Relaxed crystal structures

Na2TiOS2 (P21/c), relaxed in r2SCAN:
{"group": "P2_1/c", "cell": {"a": 6.846, "b": 13.558, "c": 5.732, "beta": 113.29}, "sites": [["Na", "4e", 0.1051, 0.1382, 0.0438], ["Na", "4e", 0.2861, 0.5569, 0.1494], ["Ti", "4e", 0.4778, 0.1835, 0.6575], ["O", "4e", 0.4817, 0.7069, 0.1388], ["S", "4e", 0.1367, 0.1437, 0.5559], ["S", "4e", 0.3085, 0.5581, 0.6494]]}

Tb2Ti2O5S2 (I4/mmm), relaxed in r2SCAN:
{"group": "I4/mmm", "cell": {"a": 3.779, "c": 22.941}, "sites": [["Tb", "4e", 0, 0, 0.3339], ["Ti", "4e", 0, 0, 0.0783], ["O", "2a", 0, 0, 0], ["O", "8g", 0, 0.5, 0.0988], ["S", "4e", 0, 0, 0.2046]]}
